Relaxed structures: Fm-3m Al(100) on Fm-3m NiO(100)

2 cells of Al(100) on 1 of NiO(100), with [011] along [011]; the film is strained by +4.4% and +4.2% in the plane and −4.0% along its normal. The learned potential PET-MAD placed the film on the substrate, for up to three pairs of terminations. DFT then relaxed up to 6 Å on each side of the interface, with the rest of the substrate held and the rest of the film rigid, and the same atoms of each slab alone.

The interface (Al12Ni18O18), relaxed in r2SCAN+rVV10:
48
Lattice="2.9364 0 0 0 5.8625 0 0 0 43.2" pbc="T T F"
O 1.466 1.442 7.217
Ni 2.934 2.907 7.231
O 1.465 4.373 7.216
Ni 2.934 5.839 7.228
Ni 1.465 1.441 9.327
O 2.933 2.906 9.349
Ni 1.466 4.372 9.327
O 2.934 5.838 9.345
O 1.467 1.441 11.448
Ni 2.935 2.906 11.431
O 1.467 4.372 11.449
Ni 2.935 5.838 11.43
Ni 1.468 1.44 13.54
O 0 2.906 13.54
Ni 1.468 4.371 13.54
O 0 5.837 13.54
O 1.468 1.445 15.614
Ni 0 2.911 15.614
O 1.468 4.376 15.614
Ni 0 5.842 15.614
Ni 1.468 1.45 17.689
O 0 2.916 17.689
Ni 1.468 4.382 17.689
O 0 5.847 17.689
O 1.47 1.455 19.786
Ni 0.001 2.921 19.784
O 1.47 4.386 19.786
Ni 0.001 5.853 19.784
Ni 1.469 1.461 21.87
O 0.001 2.928 21.864
Ni 1.469 4.393 21.869
O 0.001 5.859 21.865
O 1.473 1.456 24.041
O 1.473 4.388 24.038
Ni 0.005 2.919 24.084
Ni 0.005 5.85 24.084
Al 1.477 1.459 25.904
Al 1.477 4.39 25.902
Al 0.011 2.924 27.795
Al 0.011 5.855 27.795
Al 1.481 1.456 29.783
Al 1.481 4.388 29.783
Al 0.013 2.924 31.797
Al 0.013 5.855 31.797
Al 1.48 1.457 33.734
Al 1.48 4.388 33.734
Al 0.009 2.92 35.69
Al 0.009 5.851 35.69

The strained slab of Fm-3m Al(100) alone (Al12), relaxed in r2SCAN+rVV10:
12
Lattice="2.9364 0 0 0 5.8625 0 0 0 23.04" pbc="T T F"
Al 1.489 1.457 6.523
Al 1.489 4.388 6.523
Al 0.021 2.923 8.479
Al 0.021 5.854 8.479
Al 1.489 1.458 10.447
Al 1.489 4.389 10.447
Al 0.022 2.924 12.495
Al 0.022 5.855 12.495
Al 1.489 1.457 14.432
Al 1.489 4.388 14.432
Al 0.018 2.92 16.389
Al 0.018 5.851 16.389
